Relaxed structures: R-3m RbTbS2(10-14) on Fm-3m Mg2Si(111)

2 cells of RbTbS2(10-14) on 4 of Mg2Si(111), with [1-210] along [1-21]; the film is strained by +0.0% and −4.7% in the plane and +0.8% along its normal. The learned potential PET-MAD placed the film on the substrate, for up to three pairs of terminations. DFT then relaxed up to 6 Å on each side of the interface, with the rest of the substrate held and the rest of the film rigid, and the same atoms of each slab alone.

The interface (56 Mg, 14 Rb, 28 S, 28 Si and 14 Tb atoms), relaxed in r2SCAN+rVV10:
140
Lattice="0 7.7426 0 -8.9404 0 0 0 0 57.6" pbc="T T F"
Mg -4.47 2.584 6.659
Mg 0 2.584 6.659
Mg -6.705 6.455 6.659
Mg -2.235 6.455 6.659
Si -4.47 0.001 7.338
Si 0 0.001 7.338
Si -6.705 3.872 7.338
Si -2.235 3.872 7.338
Mg -6.704 1.291 8.328
Mg -2.234 1.291 8.328
Mg -8.939 5.162 8.328
Mg -4.469 5.162 8.328
Mg -8.939 0.001 10.108
Mg -4.469 0.001 10.108
Mg -6.704 3.872 10.108
Mg -2.234 3.872 10.108
Si -6.705 1.291 11.041
Si -2.235 1.291 11.041
Si -4.47 5.162 11.041
Si 0.001 5.162 11.041
Mg -4.47 2.581 11.937
Mg 0 2.581 11.937
Mg -6.705 6.452 11.937
Mg -2.235 6.452 11.937
Mg -6.705 1.29 13.761
Mg -2.235 1.29 13.761
Mg -4.47 5.162 13.761
Mg 0 5.162 13.761
Si -4.47 2.581 14.674
Si 0 2.581 14.674
Si -6.705 6.452 14.674
Si -2.235 6.452 14.674
Mg -4.47 0 15.586
Mg 0 0 15.586
Mg -6.705 3.871 15.586
Mg -2.235 3.871 15.586
Mg -4.47 2.581 17.411
Mg 0 2.581 17.411
Mg -6.705 6.452 17.411
Mg -2.235 6.452 17.411
Si -4.47 0 18.324
Si 0 0 18.324
Si -6.705 3.871 18.324
Si -2.235 3.871 18.324
Mg -6.705 1.29 19.236
Mg -2.235 1.29 19.236
Mg -4.47 5.162 19.236
Mg 0 5.162 19.236
Mg -4.47 0 21.061
Mg 0 0 21.061
Mg -6.705 3.871 21.061
Mg -2.235 3.871 21.061
Si -6.705 1.29 21.974
Si -2.235 1.29 21.974
Si -4.47 5.162 21.974
Si 0 5.162 21.974
Mg -4.47 2.581 22.886
Mg 0 2.581 22.886
Mg -6.705 6.452 22.886
Mg -2.235 6.452 22.886
Mg -6.705 1.29 24.711
Mg -2.235 1.29 24.711
Mg -4.47 5.162 24.711
Mg 0 5.162 24.711
Si -4.495 2.567 25.624
Si -0.029 2.593 25.617
Si -2.228 6.448 25.62
Si -6.681 6.452 25.613
Mg -8.914 0.006 26.531
Mg -6.734 3.871 26.549
Mg -2.289 3.867 26.551
Mg -4.449 7.733 26.573
Mg -4.481 2.615 28.347
Mg -0.037 2.631 28.333
Mg -6.725 6.437 28.332
Mg -2.254 6.465 28.334
Si -8.845 0.02 29.232
Si -6.849 3.911 29.311
Si -2.408 3.889 29.349
Si -4.358 0.003 29.414
Mg -6.579 1.341 29.94
Mg -2.032 1.338 30.075
Mg -4.7 5.188 30.172
Mg -0.286 5.243 30.18
S -1.404 1.439 32.52
S -1.283 5.424 32.559
Rb -7.716 3.389 32.737
Tb -3.123 3.443 32.677
Rb -7.678 7.274 32.679
Tb -3.31 7.323 32.672
S -5.105 5.309 32.794
S -5.164 1.553 32.877
S -3.21 3.437 35.439
S -3.251 7.299 35.42
Tb -5.131 1.502 35.649
Rb -0.659 1.475 35.682
Tb -5.123 5.357 35.669
Rb -0.663 5.384 35.723
S -7.034 3.439 35.905
S -7.021 7.295 35.889
S -5.076 1.5 38.448
S -5.076 5.372 38.448
Tb -6.971 3.427 38.676
Rb -2.502 3.43 38.678
Tb -6.971 7.298 38.676
Rb -2.502 7.301 38.678
S -8.867 1.487 38.906
S -8.867 5.358 38.906
S -6.922 3.436 41.468
S -6.922 7.307 41.468
Tb -8.816 1.491 41.695
Rb -4.348 1.494 41.697
Tb -8.816 5.362 41.695
Rb -4.348 5.366 41.697
S -1.773 3.423 41.926
S -1.773 7.294 41.926
S -8.768 1.501 44.487
S -8.768 5.372 44.487
Rb -6.194 3.43 44.717
Tb -1.722 3.427 44.714
Rb -6.194 7.301 44.717
Tb -1.722 7.298 44.714
S -3.619 1.487 44.945
S -3.619 5.358 44.945
S -1.685 3.424 47.518
S -1.685 7.296 47.518
Tb -3.551 1.486 47.736
Tb -3.551 5.357 47.736
Rb -8.093 1.488 47.752
S -5.487 3.424 47.847
Rb -8.093 5.359 47.752
S -5.487 7.295 47.847
S -3.638 1.489 50.511
Tb -5.572 3.424 50.499
S -3.638 5.36 50.511
Tb -5.572 7.295 50.499
S -7.335 1.489 50.95
S -7.335 5.36 50.95
Rb -1.039 3.424 51.012
Rb -1.039 7.295 51.012

The strained slab of R-3m RbTbS2(10-14) alone (14 Rb, 28 S and 14 Tb atoms), relaxed in r2SCAN+rVV10:
56
Lattice="0 7.7426 0 -8.9404 0 0 0 0 32" pbc="T T F"
S -1.383 1.49 6.739
Rb -7.684 3.425 6.678
S -1.381 5.361 6.743
Rb -7.684 7.298 6.671
S -5.097 1.49 7.183
Tb -3.158 3.425 7.2
S -5.097 5.361 7.183
Tb -3.158 7.296 7.2
S -3.233 3.424 9.847
S -3.233 7.295 9.847
Tb -5.181 1.488 9.964
Rb -0.633 1.487 9.954
Tb -5.181 5.359 9.964
Rb -0.634 5.359 9.958
S -7.053 3.423 10.176
S -7.053 7.294 10.175
S -5.108 1.491 12.758
S -5.108 5.362 12.758
Tb -7.003 3.417 12.985
Rb -2.534 3.42 12.988
Tb -7.003 7.288 12.985
Rb -2.534 7.292 12.988
S -8.899 1.477 13.216
S -8.899 5.349 13.216
S -6.954 3.426 15.777
S -6.954 7.298 15.777
Tb -8.849 1.481 16.005
Rb -4.38 1.485 16.007
Tb -8.849 5.353 16.005
Rb -4.38 5.356 16.007
S -1.805 3.413 16.235
S -1.805 7.284 16.235
S -8.8 1.491 18.796
S -8.8 5.362 18.796
Rb -6.226 3.42 19.026
Tb -1.754 3.417 19.024
Rb -6.226 7.292 19.026
Tb -1.754 7.288 19.024
S -3.651 1.477 19.254
S -3.651 5.349 19.254
S -1.718 3.414 21.827
S -1.718 7.286 21.827
Tb -3.583 1.476 22.046
Tb -3.583 5.348 22.046
Rb -8.126 1.478 22.061
Rb -8.126 5.349 22.061
S -5.519 3.414 22.156
S -5.519 7.285 22.156
S -3.671 1.479 24.82
Tb -5.604 3.414 24.809
S -3.671 5.35 24.82
Tb -5.604 7.285 24.809
S -7.367 1.479 25.259
Rb -1.071 3.414 25.322
S -7.367 5.35 25.259
Rb -1.071 7.285 25.322
